Relaxed crystal structures

MgTe (P63/mmc), relaxed in SCAN:
{"group": "P6_3/mmc", "cell": {"a": 4.203, "c": 6.834}, "sites": [["Mg", "2a", 0, 0, 0], ["Te", "2c", "1/3", "2/3", 0.25]]}

Mg7SnTe8 (F-43m), relaxed in r2SCAN:
{"group": "F-43m", "cell": {"a": 13.111}, "sites": [["Sn", "4a", 0, 0, 0], ["Mg", "4b", 0.5, 0.5, 0.5], ["Mg", "24g", 0.9986, 0.25, 0.25], ["Te", "16e", 0.1338, 0.1338, 0.1338], ["Te", "16e", 0.625, 0.625, 0.625]]}

PbMg15Te16 (I-43m), relaxed in r2SCAN:
{"group": "I-43m", "cell": {"a": 13.027}, "sites": [["Pb", "2a", 0, 0, 0], ["Mg", "6b", 0, 0.5, 0.5], ["Mg", "24g", 0.2537, 0.2537, -0.0001], ["Te", "8c", 0.1378, 0.1378, 0.1378], ["Te", "24g", 0.3769, 0.3769, 0.1259]]}

Mg15SnTe16 (I-43m), relaxed in r2SCAN:
{"group": "I-43m", "cell": {"a": 13.018}, "sites": [["Sn", "2a", 0, 0, 0], ["Mg", "6b", 0, 0.5, 0.5], ["Mg", "24g", 0.2533, 0.2533, -0.0002], ["Te", "8c", 0.1364, 0.1364, 0.1364], ["Te", "24g", 0.3767, 0.3767, 0.1258]]}

PbMg15Te16 (P-4m2), relaxed in r2SCAN:
{"group": "P-4m2", "cell": {"a": 9.214, "c": 13.032}, "sites": [["Pb", "1a", 0, 0, 0], ["Mg", "1b", 0.5, 0.5, 0], ["Mg", "1c", 0.5, 0.5, 0.5], ["Mg", "1d", 0, 0, 0.5], ["Mg", "2g", 0, 0.5, 0.9999], ["Mg", "2g", 0, 0.5, 0.5002], ["Mg", "8l", 0.2524, 0.2547, 0.2543], ["Te", "4j", 0.2711, 0, 0.1396], ["Te", "4k", 0.2497, 0.5, 0.1249], ["Te", "4j", 0.2505, 0, 0.6243], ["Te", "4k", 0.2521, 0.5, 0.6214]]}

PbMg11Te12 (P3m1), relaxed in r2SCAN:
{"group": "P3m1", "cell": {"a": 9.206, "c": 11.376}, "sites": [["Pb", "1a", 0, 0, 0.0104], ["Mg", "3d", 0.5, 0.5, 0.001], ["Mg", "1b", "1/3", "2/3", 0.3272], ["Mg", "3d", 0.8298, 0.1702, 0.3417], ["Mg", "1c", "2/3", "1/3", 0.6761], ["Mg", "3d", 0.1685, 0.8315, 0.6598], ["Te", "1a", 0, 0, 0.2882], ["Te", "3d", 0.5009, 0.4991, 0.2489], ["Te", "1b", "1/3", "2/3", 0.5725], ["Te", "3d", 0.8307, 0.1693, 0.5886], ["Te", "1c", "2/3", "1/3", 0.9223], ["Te", "3d", 0.178, 0.822, 0.9058]]}

CaPbMg14Te16 (P-4m2), relaxed in r2SCAN:
{"group": "P-4m2", "cell": {"a": 9.269, "c": 13.101}, "sites": [["Pb", "1a", 0, 0, 0], ["Mg", "1b", 0.5, 0.5, 0], ["Mg", "1c", 0.5, 0.5, 0.5], ["Ca", "1d", 0, 0, 0.5], ["Mg", "2g", 0, 0.5, 0.9995], ["Mg", "2g", 0, 0.5, 0.4984], ["Mg", "8l", 0.2559, 0.2571, 0.251], ["Te", "4j", 0.2711, 0, 0.1391], ["Te", "4k", 0.2514, 0.5, 0.1219], ["Te", "4j", 0.2646, 0, 0.6351], ["Te", "4k", 0.2516, 0.5, 0.6211]]}

CaPbMg14Te16 (Pmm2), relaxed in r2SCAN:
{"group": "Pmm2", "cell": {"a": 9.214, "b": 9.284, "c": 13.159}, "sites": [["Ca", "1a", 0, 0, 0], ["Pb", "1c", 0.5, 0, 0.0028], ["Mg", "1a", 0, 0, 0.5013], ["Mg", "1b", 0, 0.5, 0.5008], ["Mg", "1b", 0, 0.5, 0.9994], ["Mg", "1c", 0.5, 0, 0.5013], ["Mg", "1d", 0.5, 0.5, 0.0008], ["Mg", "1d", 0.5, 0.5, 0.501], ["Mg", "4i", 0.249, 0.2554, 0.7432], ["Mg", "4i", 0.2499, 0.2586, 0.2592], ["Te", "2e", 0.2428, 0, 0.1524], ["Te", "2e", 0.25, 0, 0.6257], ["Te", "2f", 0.2497, 0.5, 0.1266], ["Te", "2f", 0.2496, 0.5, 0.6197], ["Te", "2g", 0, 0.2524, 0.3809], ["Te", "2g", 0, 0.2646, 0.8657], ["Te", "2h", 0.5, 0.2521, 0.3805], ["Te", "2h", 0.5, 0.271, 0.8626]]}
